Relaxed structures from a DFT study of these cases:
- tetrakis(dimethylamido)hafnium adsorbed on a full inhibitor layer of p-toluidine (bound by toluidine → C7H8N* + ½ H2; 2.0 per nm²) on bare W(110)
- the reaction [C7H7N]H* + Hf(NMe2)4 → [C7H7N]Hf(NMe2)3* + HNMe2 (Hf(NMe2)4 = tetrakis(dimethylamido)hafnium) at a full inhibitor layer of p-toluidine (bound by toluidine → C7H8N* + ½ H2; 2.0 per nm²) on bare W(110)
- the reaction Hf(NMe2)4 → C8H23HfN4* + H* (by C-H scission; Hf(NMe2)4 = tetrakis(dimethylamido)hafnium) at a full inhibitor layer of p-toluidine (bound by toluidine → C7H8N* + ½ H2; 2.0 per nm²) on bare W(110)
- the reaction Hf(NMe2)4 → Hf(NMe2)3* + NMe2* (Hf(NMe2)4 = tetrakis(dimethylamido)hafnium) at a full inhibitor layer of p-toluidine (bound by toluidine → C7H8N* + ½ H2; 2.0 per nm²) on bare W(110)
- tetrakis(dimethylamido)hafnium adsorbed on a full inhibitor layer of p-toluidine (bound by toluidine → C7H8N* + ½ H2; 2.0 per nm²), less one molecule per cell, on bare W(110)
- the reaction Hf(NMe2)4 → C8H23HfN4* + H* (by C-H scission; Hf(NMe2)4 = tetrakis(dimethylamido)hafnium) at a full inhibitor layer of p-toluidine (bound by toluidine → C7H8N* + ½ H2; 2.0 per nm²), less one molecule per cell, on bare W(110)

They can include metastable forms and reference structures, such as a clean host or a free molecule. Learned potentials proposed many of the starting structures, and made any amorphous part.

A slab (C29H48HfN7W84), relaxed in r2SCAN+rVV10 with the first 42 atoms held:
169
Lattice="12.9382 0 0 -5.9863 11.47 0 0 0 30" pbc="T T F"
W 3.862 0.273 6
W 11.586 0.819 6
W 6.373 1.365 6
W 1.159 1.912 6
W 8.883 2.458 6
W 3.669 3.004 6
W -1.545 3.55 6
W 6.179 4.096 6
W 0.965 4.643 6
W 8.69 5.189 6
W 3.476 5.735 6
W -1.738 6.281 6
W 5.986 6.827 6
W 0.772 7.374 6
W 8.497 7.92 6
W 3.283 8.466 6
W -1.931 9.012 6
W 5.793 9.558 6
W 0.579 10.104 6
W -4.635 10.651 6
W 3.09 11.197 6
W 0 0 8.235
W 7.724 0.546 8.235
W 2.51 1.092 8.235
W 10.235 1.639 8.235
W 5.021 2.185 8.235
W -0.193 2.731 8.235
W 7.531 3.277 8.235
W 2.317 3.823 8.235
W 10.042 4.37 8.235
W 4.828 4.916 8.235
W -0.386 5.462 8.235
W 7.338 6.008 8.235
W 2.124 6.554 8.235
W -3.09 7.101 8.235
W 4.635 7.647 8.235
W -0.579 8.193 8.235
W 7.145 8.739 8.235
W 1.931 9.285 8.235
W -3.283 9.832 8.235
W 4.441 10.378 8.235
W -0.772 10.924 8.235
W 8.503 7.917 10.448
W 3.871 0.282 10.452
W 11.577 0.82 10.501
W 6.379 1.366 10.475
W 1.163 1.898 10.483
W 8.89 2.454 10.501
W 3.657 3.012 10.467
W -1.524 3.561 10.481
W 6.161 4.074 10.459
W 0.966 4.617 10.493
W 8.668 5.171 10.459
W 3.466 5.733 10.487
W -1.762 6.27 10.458
W 5.995 6.834 10.462
W 0.762 7.345 10.477
W 3.278 8.485 10.473
W -1.922 9.012 10.471
W 5.795 9.569 10.482
W 0.603 10.11 10.47
W -4.641 10.626 10.467
W 3.096 11.205 10.465
W 2.529 1.019 12.573
W 4.777 4.922 12.624
W 7.29 5.992 12.567
W -3.114 7.075 12.597
W -0.618 8.187 12.633
W 1.914 9.263 12.592
W -3.255 9.764 12.637
W 0.047 0.002 12.719
W 7.744 0.548 12.733
W 10.223 1.666 12.66
W 4.992 2.213 12.693
W -0.174 2.666 12.742
W 7.499 3.296 12.7
W 2.324 3.744 12.731
W 9.998 4.393 12.698
W -0.392 5.559 12.724
W 2.109 6.541 12.668
W 4.614 7.651 12.681
W 7.193 8.72 12.713
W 4.43 10.395 12.726
W -0.764 10.912 12.703
C 4.042 6.437 14.455
C -1.516 9.788 14.506
C 9.791 5.515 14.624
C 4.495 0.831 14.673
C 6.649 2.007 14.749
C 0.807 3.788 14.75
C -1.829 4.886 14.717
H 4.534 5.468 14.745
C 6.253 7.621 14.703
H 2.183 2.368 14.805
C -1.697 3.418 14.756
C 0.64 5.246 14.777
H 3.005 6.487 14.826
H -3.074 6.622 14.783
C 4.8 7.641 14.827
C 4.106 8.913 14.803
H -2.591 9.786 14.814
C 6.257 10.065 14.758
C -0.799 11.026 14.85
C 0.652 11.029 14.804
H 3.431 0.798 14.949
C 7.405 0.778 14.93
C 5.203 2.087 14.869
C -0.332 2.906 14.929
N 7.38 3.22 14.94
C -0.689 5.755 14.922
C 7 8.839 14.919
H -1.021 8.871 14.881
C 4.812 10.168 14.915
N 6.953 11.291 14.914
H 6.736 6.679 14.997
N 2.124 3.346 15.134
H 3.061 8.883 15.109
H 1.127 10.098 15.112
H 1.42 5.834 15.245
H 12.363 0.528 15.349
H 10.491 2.856 15.323
H 6.82 3.968 15.332
H 8.991 5.139 15.261
H 8.249 3.091 15.445
H -0.849 6.715 15.394
H -5.089 11.236 15.384
H 4.761 2.877 15.472
H 7.92 8.827 15.491
H 8.271 0.793 15.589
H -0.183 2.107 15.646
H 4.431 10.925 15.598
H 3.167 5.324 16.257
H -4.021 10.411 16.993
H -2.609 11.468 17.038
H -0.301 4.751 17.103
H 5.113 1.161 17.158
H 5.01 6.405 17.176
Hf 2.272 2.955 17.327
H 5.218 4.628 17.266
N 3.213 5.271 17.272
N 1.537 0.987 17.392
H 1.39 6.324 17.42
H 2.838 7.353 17.527
H 6.765 11.215 17.481
C -3.584 11.295 17.492
C 4.63 5.477 17.616
H -0.472 1.461 17.842
C 2.407 6.382 17.802
C 0.242 0.642 17.955
C 5.137 1.642 18.133
C -0.356 4.439 18.147
H 6.09 2.196 18.201
N 4.011 2.527 18.331
H -1.286 3.858 18.264
N 0.798 3.656 18.529
H -3.417 10.999 18.541
H 4.731 5.534 18.698
H -0.461 5.343 18.766
H 5.173 0.853 18.901
H 2.367 6.305 18.89
H 0.315 0.409 19.03
C 4.079 3.106 19.66
H 5.052 3.59 19.834
H 3.308 3.869 19.809
C 0.698 3.209 19.903
H 1.47 2.473 20.139
H -0.274 2.732 20.092
H 3.954 2.347 20.449
H 0.796 4.043 20.615

A slab (C27H41HfN6W84), relaxed in r2SCAN+rVV10 with the first 42 atoms held:
159
Lattice="12.9382 0 0 -5.9863 11.47 0 0 0 30" pbc="T T F"
W 3.862 0.273 6
W 11.586 0.819 6
W 6.373 1.365 6
W 1.159 1.912 6
W 8.883 2.458 6
W 3.669 3.004 6
W -1.545 3.55 6
W 6.179 4.096 6
W 0.965 4.643 6
W 8.69 5.189 6
W 3.476 5.735 6
W -1.738 6.281 6
W 5.986 6.827 6
W 0.772 7.374 6
W 8.497 7.92 6
W 3.283 8.466 6
W -1.931 9.012 6
W 5.793 9.558 6
W 0.579 10.104 6
W -4.635 10.651 6
W 3.09 11.197 6
W 0 0 8.235
W 7.724 0.546 8.235
W 2.51 1.092 8.235
W 10.235 1.639 8.235
W 5.021 2.185 8.235
W -0.193 2.731 8.235
W 7.531 3.277 8.235
W 2.317 3.823 8.235
W 10.042 4.37 8.235
W 4.828 4.916 8.235
W -0.386 5.462 8.235
W 7.338 6.008 8.235
W 2.124 6.554 8.235
W -3.09 7.101 8.235
W 4.635 7.647 8.235
W -0.579 8.193 8.235
W 7.145 8.739 8.235
W 1.931 9.285 8.235
W -3.283 9.832 8.235
W 4.441 10.378 8.235
W -0.772 10.924 8.235
W 8.505 7.917 10.45
W 3.87 0.282 10.456
W 11.577 0.812 10.494
W 6.376 1.366 10.476
W 1.163 1.897 10.478
W 8.891 2.454 10.507
W 3.658 3.009 10.461
W -1.531 3.563 10.481
W 6.158 4.072 10.46
W 0.963 4.626 10.481
W 8.664 5.175 10.456
W 3.466 5.734 10.48
W -1.76 6.264 10.472
W 5.995 6.833 10.462
W 0.756 7.346 10.478
W 3.278 8.488 10.47
W -1.922 9.012 10.472
W 5.796 9.567 10.483
W 0.601 10.111 10.472
W -4.64 10.624 10.471
W 3.097 11.205 10.466
W 2.532 1.025 12.572
W 4.768 4.914 12.625
W 7.286 5.983 12.567
W 2.127 6.547 12.649
W -3.123 7.077 12.594
W -0.615 8.183 12.636
W 1.915 9.264 12.594
W -3.255 9.768 12.64
W 0.044 0.002 12.719
W 7.746 0.547 12.733
W 10.213 1.666 12.672
W 4.99 2.208 12.712
W -0.197 2.679 12.673
W 7.492 3.287 12.702
W 2.312 3.766 12.699
W 10.017 4.372 12.72
W 4.618 7.648 12.682
W 7.189 8.723 12.72
W 4.431 10.4 12.728
W -0.769 10.911 12.706
W -0.365 5.541 12.769
C 3.986 6.436 14.449
C -1.496 9.777 14.511
C 9.618 5.608 14.583
C 4.521 0.816 14.72
C 0.568 3.867 14.717
H 4.475 5.471 14.749
H -3.224 6.716 14.744
C 6.204 7.612 14.706
C 6.676 1.988 14.753
H 1.994 2.445 14.822
C 11.003 3.478 14.775
C -2.026 4.949 14.759
C 4.751 7.637 14.826
C 4.076 8.921 14.787
H -2.569 9.768 14.828
C 6.239 10.055 14.75
C 0.675 11.011 14.802
C 7.433 0.758 14.928
C 5.234 2.063 14.899
C -0.546 2.931 14.854
N 7.404 3.205 14.937
N 1.938 3.464 14.944
C 0.413 5.299 14.938
H 2.957 6.45 14.85
C 6.968 8.82 14.92
H -0.993 8.858 14.872
C 4.795 10.171 14.912
C -0.775 11.011 14.857
N 6.966 11.265 14.934
H 3.464 0.802 15.014
C -0.891 5.821 14.991
H 6.677 6.663 14.991
H 3.031 8.903 15.093
H 1.148 10.078 15.107
H 8.77 5.26 15.169
H 6.845 3.944 15.345
H 1.243 5.875 15.344
H -5.053 11.128 15.336
H 12.423 0.503 15.429
H 10.306 2.958 15.446
H 8.283 3.079 15.427
H -1.067 6.792 15.432
H 4.796 2.838 15.517
H 7.872 8.797 15.519
H 8.303 0.77 15.58
H -0.403 2.157 15.612
H 4.42 10.926 15.602
H 5.067 4.458 16.849
H -1.292 4.312 17.034
H 5.137 6.224 16.969
H 2.451 0.166 17.068
Hf 2.062 3.87 17.052
H 1.049 1.238 17.305
C 4.76 5.316 17.457
H 4.737 1.066 17.631
N 3.319 5.355 17.606
C 2.045 0.983 17.689
N 2.917 2.141 17.684
H 3.196 7.456 17.757
C -1.01 4.224 18.08
C 4.215 1.82 18.238
N 0.419 4.094 18.222
H 4.847 2.707 18.286
C 2.907 6.554 18.316
H 5.261 5.224 18.433
H 1.823 6.568 18.449
H -1.539 3.356 18.508
H -1.381 5.116 18.607
H 1.903 0.579 18.703
H 4.123 1.42 19.259
H 3.376 6.617 19.309
C 0.797 4.011 19.627
H 1.882 3.913 19.742
H 0.334 3.146 20.123
H 0.49 4.914 20.176

A slab (C22H40HfN6W84), relaxed in r2SCAN+rVV10 with the first 42 atoms held:
153
Lattice="12.9382 0 0 -5.9863 11.47 0 0 0 27.5" pbc="T T F"
W 3.862 0.273 6
W 11.586 0.819 6
W 6.373 1.365 6
W 1.159 1.912 6
W 8.883 2.458 6
W 3.669 3.004 6
W -1.545 3.55 6
W 6.179 4.096 6
W 0.965 4.643 6
W 8.69 5.189 6
W 3.476 5.735 6
W -1.738 6.281 6
W 5.986 6.827 6
W 0.772 7.374 6
W 8.497 7.92 6
W 3.283 8.466 6
W -1.931 9.012 6
W 5.793 9.558 6
W 0.579 10.104 6
W -4.635 10.651 6
W 3.09 11.197 6
W 0 0 8.235
W 7.724 0.546 8.235
W 2.51 1.092 8.235
W 10.235 1.639 8.235
W 5.021 2.185 8.235
W -0.193 2.731 8.235
W 7.531 3.277 8.235
W 2.317 3.823 8.235
W 10.042 4.37 8.235
W 4.828 4.916 8.235
W -0.386 5.462 8.235
W 7.338 6.008 8.235
W 2.124 6.554 8.235
W -3.09 7.101 8.235
W 4.635 7.647 8.235
W -0.579 8.193 8.235
W 7.145 8.739 8.235
W 1.931 9.285 8.235
W -3.283 9.832 8.235
W 4.441 10.378 8.235
W -0.772 10.924 8.235
W 3.658 3.007 10.45
W 3.076 11.197 10.445
W 3.852 0.279 10.467
W 11.574 0.806 10.469
W 6.369 1.369 10.48
W 1.151 1.887 10.466
W 8.869 2.442 10.47
W -1.54 3.569 10.475
W 6.166 4.081 10.472
W 0.966 4.644 10.471
W 8.697 5.199 10.494
W 3.483 5.747 10.458
W -1.731 6.29 10.503
W 6.007 6.838 10.46
W 0.746 7.346 10.497
W 8.517 7.916 10.48
W 3.275 8.485 10.465
W -1.933 8.993 10.502
W 5.804 9.561 10.474
W 0.588 10.099 10.466
W -4.643 10.623 10.479
W 2.522 1.073 12.614
W 10.205 1.668 12.59
W -0.196 2.703 12.589
W 2.317 3.789 12.573
W 10.046 4.358 12.597
W 4.782 4.923 12.62
W 7.324 6.014 12.579
W 2.133 6.505 12.63
W 1.923 9.257 12.592
W -3.276 9.758 12.641
W -0.008 0.019 12.698
W 7.718 0.548 12.717
W 4.981 2.232 12.714
W 7.522 3.308 12.714
W 4.641 7.651 12.674
W -0.592 8.092 12.726
W 7.165 8.739 12.741
W 4.402 10.423 12.688
W -0.762 10.879 12.659
W -0.319 5.425 12.852
W -3.099 7.033 12.883
C -1.617 9.853 14.435
C 3.871 6.559 14.465
C 4.412 0.891 14.663
C 6.6 1.998 14.737
H 0.145 2.622 14.734
H 2.786 6.572 14.711
C 3.827 9.08 14.654
H -2.707 9.891 14.711
C 5.938 10.303 14.724
C 4.545 7.816 14.822
C 5.986 7.852 14.829
C 0.547 11.034 14.799
C -0.895 11.077 14.796
N 12.674 0.033 14.93
C 7.344 0.755 14.904
C 5.166 2.104 14.904
N 7.356 3.19 14.941
H 4.331 5.638 14.882
H -1.148 8.94 14.855
H 2.768 9.034 14.928
C 6.716 9.092 14.9
C 4.506 10.342 14.885
H 3.353 0.899 14.969
H -1.566 3.163 15.021
N -0.095 4.687 15.076
H 9.475 4.65 15.122
H 7.982 5.57 15.132
H 0.977 10.085 15.106
H 1.97 4.183 15.216
H 6.48 6.944 15.158
H 12.111 0.795 15.282
C -0.528 3.324 15.309
N -3.217 6.742 15.283
H 8.219 3.029 15.446
H 6.81 3.935 15.355
H 4.745 2.904 15.501
H 4.035 11.123 15.471
H -5.415 11.364 15.486
H 8.181 0.757 15.601
C 8.985 5.521 15.583
H 7.556 9.184 15.567
C 1.205 4.784 15.741
H 1.56 5.809 15.746
Hf -1.145 6.415 15.735
H -3.449 8.732 15.997
H 1.897 7.525 16.248
C -3.729 7.715 16.258
H 8.124 7.655 16.326
H -0.374 3.028 16.357
H 8.891 5.37 16.666
N -0.13 7.954 16.687
H 1.128 4.437 16.781
H 10.346 3.684 16.929
C 1.288 8.055 16.975
H 1.619 9.104 16.964
H -0.467 9.979 17.194
H -3.348 7.475 17.264
H -1.881 8.941 17.37
C -0.801 8.973 17.483
N -1.536 5.415 17.561
C 10.714 4.166 17.833
H 1.534 7.663 17.977
H -1.563 3.446 18.344
H 9.851 4.316 18.504
H -0.58 8.853 18.555
H -0.437 6.789 18.727
C -1.043 5.896 18.842
H -0.423 5.131 19.34
H -1.867 6.125 19.538

A slab (C22H40HfN6W84), relaxed in r2SCAN+rVV10 with the first 42 atoms held:
153
Lattice="12.9382 0 0 -5.9863 11.47 0 0 0 27.5" pbc="T T F"
W 3.862 0.273 6
W 11.586 0.819 6
W 6.373 1.365 6
W 1.159 1.912 6
W 8.883 2.458 6
W 3.669 3.004 6
W -1.545 3.55 6
W 6.179 4.096 6
W 0.965 4.643 6
W 8.69 5.189 6
W 3.476 5.735 6
W -1.738 6.281 6
W 5.986 6.827 6
W 0.772 7.374 6
W 8.497 7.92 6
W 3.283 8.466 6
W -1.931 9.012 6
W 5.793 9.558 6
W 0.579 10.104 6
W -4.635 10.651 6
W 3.09 11.197 6
W 0 0 8.235
W 7.724 0.546 8.235
W 2.51 1.092 8.235
W 10.235 1.639 8.235
W 5.021 2.185 8.235
W -0.193 2.731 8.235
W 7.531 3.277 8.235
W 2.317 3.823 8.235
W 10.042 4.37 8.235
W 4.828 4.916 8.235
W -0.386 5.462 8.235
W 7.338 6.008 8.235
W 2.124 6.554 8.235
W -3.09 7.101 8.235
W 4.635 7.647 8.235
W -0.579 8.193 8.235
W 7.145 8.739 8.235
W 1.931 9.285 8.235
W -3.283 9.832 8.235
W 4.441 10.378 8.235
W -0.772 10.924 8.235
W 3.658 3.007 10.45
W 3.076 11.197 10.444
W 3.853 0.28 10.466
W 11.573 0.806 10.469
W 6.368 1.37 10.481
W 1.151 1.887 10.466
W 8.869 2.441 10.47
W -1.539 3.569 10.475
W 6.166 4.081 10.472
W 0.965 4.644 10.471
W 8.697 5.199 10.493
W 3.482 5.747 10.458
W -1.731 6.29 10.503
W 6.007 6.838 10.46
W 0.747 7.346 10.496
W 8.517 7.917 10.48
W 3.275 8.486 10.465
W -1.933 8.993 10.502
W 5.803 9.561 10.475
W 0.588 10.099 10.466
W -4.643 10.623 10.479
W 2.521 1.073 12.612
W 10.206 1.667 12.59
W -0.195 2.703 12.589
W 2.317 3.788 12.573
W 10.046 4.358 12.596
W 4.782 4.922 12.621
W 7.324 6.013 12.579
W 2.131 6.507 12.63
W 1.921 9.257 12.591
W -3.276 9.759 12.64
W -0.006 0.019 12.698
W 7.72 0.547 12.719
W 4.981 2.232 12.717
W 7.524 3.309 12.713
W 4.638 7.651 12.674
W -0.594 8.094 12.727
W 7.163 8.739 12.743
W 4.403 10.422 12.69
W -0.763 10.88 12.658
W -0.319 5.424 12.85
W -3.1 7.033 12.881
C -1.611 9.848 14.429
C 3.871 6.555 14.465
C 4.425 0.885 14.674
C 6.615 1.988 14.734
H 0.149 2.622 14.733
H 2.786 6.572 14.712
C 3.83 9.076 14.66
H -2.699 9.884 14.71
C 5.942 10.297 14.721
C 4.546 7.811 14.822
C 5.988 7.845 14.826
H -1.139 8.932 14.844
C 0.557 11.023 14.794
C -0.885 11.069 14.794
N 12.68 0.026 14.928
C 7.355 0.743 14.905
C 5.181 2.096 14.906
N 7.37 3.179 14.94
H 4.33 5.633 14.879
H 2.772 9.029 14.934
C 6.718 9.084 14.901
C 4.51 10.338 14.886
H 3.365 0.893 14.979
H -1.563 3.157 15.022
N -0.099 4.686 15.075
H 9.49 4.651 15.121
H 7.992 5.563 15.132
H 0.985 10.073 15.102
H 1.969 4.192 15.214
H 6.482 6.937 15.156
H 12.117 0.787 15.286
C -0.525 3.321 15.309
N -3.212 6.743 15.282
H 8.239 3.017 15.436
H 6.827 3.921 15.364
H 4.765 2.894 15.511
H 4.042 11.117 15.477
H -5.408 11.356 15.483
H 8.191 0.743 15.603
C 8.995 5.519 15.582
H 7.553 9.175 15.575
C 1.202 4.79 15.738
H 1.551 5.817 15.738
Hf -1.139 6.418 15.737
H -3.459 8.733 15.991
H 1.912 7.502 16.3
H 8.127 7.644 16.334
C -3.726 7.714 16.259
H -0.368 3.027 16.357
H 8.903 5.367 16.665
N -0.122 7.959 16.688
H 1.127 4.446 16.78
H 10.363 3.683 16.929
C 1.291 8.052 17.003
H 1.632 9.098 16.976
H -0.435 9.987 17.195
H -3.336 7.483 17.262
H -1.875 8.981 17.313
C -0.8 8.987 17.465
N -1.532 5.421 17.563
C 10.726 4.168 17.834
H 1.512 7.68 18.017
H -1.548 3.452 18.348
H 9.86 4.314 18.503
H -0.62 8.859 18.544
H -0.457 6.81 18.735
C -1.052 5.91 18.846
H -0.427 5.153 19.349
H -1.884 6.129 19.536

A slab (C22H40HfN6W84), relaxed in r2SCAN+rVV10 with the first 42 atoms held:
153
Lattice="12.9382 0 0 -5.9863 11.47 0 0 0 27.5" pbc="T T F"
W 3.862 0.273 6
W 11.586 0.819 6
W 6.373 1.365 6
W 1.159 1.912 6
W 8.883 2.458 6
W 3.669 3.004 6
W -1.545 3.55 6
W 6.179 4.096 6
W 0.965 4.643 6
W 8.69 5.189 6
W 3.476 5.735 6
W -1.738 6.281 6
W 5.986 6.827 6
W 0.772 7.374 6
W 8.497 7.92 6
W 3.283 8.466 6
W -1.931 9.012 6
W 5.793 9.558 6
W 0.579 10.104 6
W -4.635 10.651 6
W 3.09 11.197 6
W 0 0 8.235
W 7.724 0.546 8.235
W 2.51 1.092 8.235
W 10.235 1.639 8.235
W 5.021 2.185 8.235
W -0.193 2.731 8.235
W 7.531 3.277 8.235
W 2.317 3.823 8.235
W 10.042 4.37 8.235
W 4.828 4.916 8.235
W -0.386 5.462 8.235
W 7.338 6.008 8.235
W 2.124 6.554 8.235
W -3.09 7.101 8.235
W 4.635 7.647 8.235
W -0.579 8.193 8.235
W 7.145 8.739 8.235
W 1.931 9.285 8.235
W -3.283 9.832 8.235
W 4.441 10.378 8.235
W -0.772 10.924 8.235
W 3.074 11.191 10.441
W 3.856 0.281 10.457
W 11.576 0.801 10.468
W 6.37 1.379 10.475
W 1.158 1.878 10.452
W 8.874 2.447 10.471
W 3.657 3.01 10.45
W -1.542 3.564 10.471
W 6.167 4.084 10.473
W 0.958 4.633 10.475
W 8.694 5.196 10.502
W 3.479 5.747 10.46
W -1.738 6.276 10.502
W 6.007 6.838 10.469
W 0.745 7.349 10.49
W 8.515 7.915 10.485
W 3.272 8.482 10.471
W -1.935 8.997 10.497
W 5.801 9.551 10.482
W 0.588 10.103 10.461
W -4.649 10.617 10.482
W 2.506 1.066 12.607
W 10.196 1.601 12.582
W -0.24 2.678 12.619
W 2.32 3.802 12.58
W 10.089 4.32 12.644
W 4.779 4.908 12.62
W 7.327 6.005 12.586
W 2.13 6.505 12.633
W 1.91 9.26 12.596
W -3.281 9.781 12.64
W -0.763 10.915 12.634
W 7.722 0.55 12.709
W 4.994 2.236 12.715
W 7.554 3.313 12.714
W 4.631 7.623 12.695
W -0.618 8.138 12.704
W 4.398 10.401 12.701
W 6.925 11.467 12.706
W -0.318 5.454 12.834
W -3.117 7.058 12.846
W 7.158 8.728 12.774
H 1.511 2.456 13.654
C -1.116 3.966 14.359
C -1.556 9.877 14.394
C 3.769 6.564 14.49
H -0.752 2.888 14.554
C 4.471 0.904 14.714
C 6.655 2.011 14.747
H 2.675 6.59 14.736
C 3.789 9.091 14.669
H -2.632 9.902 14.695
C 5.949 10.238 14.746
H 10.781 3.91 14.765
C 4.466 7.806 14.837
C 5.902 7.794 14.837
H -1.045 8.959 14.779
C 0.612 11.044 14.771
C -0.832 11.092 14.777
C 7.395 0.767 14.905
C 5.222 2.116 14.921
N 7.416 3.2 14.945
H 4.22 5.646 14.913
C 6.687 8.998 14.937
C 4.516 10.328 14.899
N 6.733 11.419 14.945
H 3.419 0.9 15.025
N -0.24 4.903 15.026
H 2.732 9.07 14.955
H 1.033 10.094 15.089
H 7.827 5.866 15.242
N -3.26 6.9 15.236
H 6.355 6.87 15.172
H 12.2 0.722 15.34
H 9.239 4.853 15.336
H 8.289 3.032 15.429
H 6.886 3.952 15.367
H -5.341 11.245 15.443
H 4.804 2.926 15.508
H 1.82 4.747 15.502
H 4.075 11.125 15.486
H 8.246 0.761 15.583
H 0.94 3.232 15.579
H -3.77 8.927 15.615
C 8.831 5.8 15.686
Hf -1.183 6.665 15.679
H 7.444 9.027 15.707
C 0.863 4.302 15.785
C -3.416 8.045 16.139
H 1.45 6.599 16.468
H -2.458 8.347 16.613
H -1.648 3.591 16.748
N -0.05 8.063 16.705
H 8.751 5.773 16.78
H 0.695 4.449 16.857
H 2.057 8.183 16.925
H 8.855 7.818 16.974
C 1.224 7.479 17.076
H -1.186 9.773 17.191
H 0.553 9.988 17.333
N -1.618 5.588 17.432
C -0.264 9.265 17.476
C -1.908 4.187 17.624
H 9.962 4.005 17.845
H 1.242 7.163 18.132
H -1.348 3.774 18.48
H -1.674 7.348 18.595
H -0.306 9.052 18.558
C -1.904 6.285 18.671
H -2.965 6.192 18.966
H -1.314 5.876 19.507

A slab (C22H40HfN6W84), relaxed in r2SCAN+rVV10 with the first 42 atoms held:
153
Lattice="12.9382 0 0 -5.9863 11.47 0 0 0 27.5" pbc="T T F"
W 3.862 0.273 6
W 11.586 0.819 6
W 6.373 1.365 6
W 1.159 1.912 6
W 8.883 2.458 6
W 3.669 3.004 6
W -1.545 3.55 6
W 6.179 4.096 6
W 0.965 4.643 6
W 8.69 5.189 6
W 3.476 5.735 6
W -1.738 6.281 6
W 5.986 6.827 6
W 0.772 7.374 6
W 8.497 7.92 6
W 3.283 8.466 6
W -1.931 9.012 6
W 5.793 9.558 6
W 0.579 10.104 6
W -4.635 10.651 6
W 3.09 11.197 6
W 0 0 8.235
W 7.724 0.546 8.235
W 2.51 1.092 8.235
W 10.235 1.639 8.235
W 5.021 2.185 8.235
W -0.193 2.731 8.235
W 7.531 3.277 8.235
W 2.317 3.823 8.235
W 10.042 4.37 8.235
W 4.828 4.916 8.235
W -0.386 5.462 8.235
W 7.338 6.008 8.235
W 2.124 6.554 8.235
W -3.09 7.101 8.235
W 4.635 7.647 8.235
W -0.579 8.193 8.235
W 7.145 8.739 8.235
W 1.931 9.285 8.235
W -3.283 9.832 8.235
W 4.441 10.378 8.235
W -0.772 10.924 8.235
W 3.861 0.283 10.468
W 11.574 0.801 10.477
W 6.373 1.373 10.483
W 1.156 1.882 10.46
W 8.878 2.448 10.489
W 3.657 3.011 10.454
W -1.542 3.56 10.478
W 6.168 4.08 10.477
W 0.956 4.633 10.473
W 8.678 5.175 10.483
W 3.476 5.747 10.464
W -1.748 6.268 10.492
W 6.002 6.831 10.463
W 0.749 7.348 10.491
W 8.508 7.913 10.452
W 3.274 8.485 10.468
W -1.922 9.01 10.487
W 5.793 9.559 10.477
W 0.593 10.108 10.474
W -4.641 10.623 10.474
W 3.082 11.194 10.451
W 2.512 1.06 12.606
W 10.203 1.593 12.597
W -0.235 2.688 12.631
W 2.305 3.809 12.592
W 4.771 4.906 12.622
W 7.34 6.005 12.608
W 2.124 6.513 12.642
W 1.909 9.264 12.585
W -3.261 9.772 12.636
W 7.727 0.546 12.728
W 4.996 2.226 12.728
W 7.54 3.309 12.73
W 10.07 4.348 12.699
W -3.089 7.052 12.662
W 4.615 7.631 12.683
W -0.624 8.159 12.687
W 7.182 8.718 12.705
W 4.427 10.378 12.729
W -0.773 10.912 12.693
W 6.956 11.457 12.711
W -0.332 5.481 12.845
H 1.498 2.462 13.669
C -1.134 3.998 14.311
C 3.941 6.448 14.476
C -1.524 9.818 14.499
H -0.766 2.963 14.627
H 10.689 3.945 14.606
C 4.493 0.855 14.735
C 6.151 7.636 14.685
C 6.652 2.027 14.785
H 4.429 5.494 14.798
H 2.889 6.448 14.838
C 4.702 7.656 14.83
C 4.03 8.941 14.793
H -2.6 9.819 14.803
C 6.192 10.089 14.768
C -0.801 11.05 14.844
C 0.649 11.049 14.795
C 7.409 0.793 14.925
C 5.213 2.093 14.93
C 6.918 8.844 14.883
H -1.063 8.89 14.889
C 4.751 10.186 14.927
H 3.438 0.845 15.031
N 7.376 3.243 14.961
N -0.427 5.054 14.975
H 6.643 6.697 14.967
N 6.934 11.297 14.953
H 2.985 8.925 15.102
H 1.123 10.12 15.099
H 1.254 3.826 15.336
H 6.807 4.001 15.317
H 12.402 0.549 15.439
H 0.68 7.443 15.362
H 7.853 8.782 15.418
H -5.092 11.144 15.365
H 4.771 2.882 15.527
H 8.241 3.158 15.482
H 8.281 0.793 15.573
H 4.351 10.96 15.576
H 10.156 2.697 15.759
Hf -2.201 6.181 15.802
C 0.631 4.571 15.853
H 1.271 5.393 16.153
C 0.523 7.671 16.421
H 0.613 8.762 16.551
C 10.271 3.037 16.794
H 0.198 4.119 16.755
N -3.671 7.36 16.781
N 10.218 4.481 16.948
H 7.851 5.807 16.94
N -0.769 7.217 16.889
H 1.352 7.231 17.001
H -2.538 9.12 17
H -4.297 9.381 17.033
H 7.163 7.437 17.09
H 11.218 2.607 17.168
C 8.035 6.813 17.324
C -3.486 8.691 17.323
H 9.473 2.559 17.386
C -0.841 7.53 18.304
C 10.108 4.715 18.386
H 8.079 6.745 18.424
H -3.498 8.682 18.426
H -0.645 8.598 18.487
H -2.919 5.773 18.61
H -1.814 7.298 18.726
H 9.224 4.209 18.803
H -1.952 4.326 18.925
H -0.082 6.966 18.869
